Relaxed surfaces of EuYIn (P63/mmc)

Miller indices refer to the conventional cell with roughly a = 5.5 Å, c = 7.0 Å. A slab's termination, or an adsorbate's site, needn't be the most stable one. Unless it was free, the lattice is the bulk crystal's, which may come from another functional.

A (10-12) slab with H added as an adsorbate (6 Eu, 1 H, 6 In and 6 Y atoms, net moment 43.4 μB), relaxed in RPBE with the first 10 atoms held:
19
Lattice="5.558 0 0 0 11.9592 0 0 0 22.1237" pbc="T T F"
Eu 2.779 10.331 6.486
Eu 0 4.159 6.595
In 2.779 1.918 6.789
Y 0 8.044 6.909
In 2.779 6.627 7.426
Y 0 0.654 7.65
Y 2.779 3.971 9.336
In 0 9.951 9.336
Eu 2.779 0.335 9.812
Eu 0 6.315 9.812
In 0 2.658 10.063
Y 2.779 8.63 10.232
Y 0 0.193 12.039
In 2.779 5.938 12.18
Y 0 4.366 12.603
In 2.779 10.721 12.799
Eu 0 8.475 12.963
Eu 2.779 2.256 13.198
H 0 2.19 13.412

A (10-12) slab with NH added as an adsorbate (6 Eu, 1 H, 6 In, 1 N and 6 Y atoms, net moment 43.2 μB), relaxed in RPBE with the first 10 atoms held:
20
Lattice="5.558 0 0 0 11.9592 0 0 0 22.1237" pbc="T T F"
Eu 2.779 10.331 6.486
Eu 0 4.159 6.595
In 2.779 1.918 6.789
Y 0 8.044 6.909
In 2.779 6.627 7.426
Y 0 0.654 7.65
Y 2.779 3.971 9.336
In 0 9.951 9.336
Eu 2.779 0.335 9.812
Eu 0 6.315 9.812
In 0 2.703 10.01
Y 2.779 8.614 10.215
Y 0 0.403 12.216
In 2.78 5.973 12.175
Y 0.001 4.312 12.665
In 2.779 10.757 12.761
Eu 0.001 8.543 12.908
Eu 2.78 2.329 13.245
N 0.001 2.28 13.626
H 0.001 2.017 14.627

A (10-12) slab (6 Eu, 6 In and 6 Y atoms, net moment 43.8 μB), relaxed in RPBE with the first 10 atoms held:
18
Lattice="5.558 0 0 0 11.9592 0 0 0 22.1237" pbc="T T F"
Eu 2.779 10.331 6.486
Eu 0 4.159 6.595
In 2.779 1.918 6.789
Y 0 8.044 6.909
In 2.779 6.627 7.426
Y 0 0.654 7.65
Y 2.779 3.971 9.336
In 0 9.951 9.336
Eu 2.779 0.335 9.812
Eu 0 6.315 9.812
In 0 2.64 10.177
Y 2.779 8.633 10.222
Y 0 0.038 11.971
In 2.78 5.973 12.17
Y 0.001 4.495 12.644
In 2.779 10.683 12.803
Eu 0.001 8.446 12.985
Eu 2.78 2.246 13.196
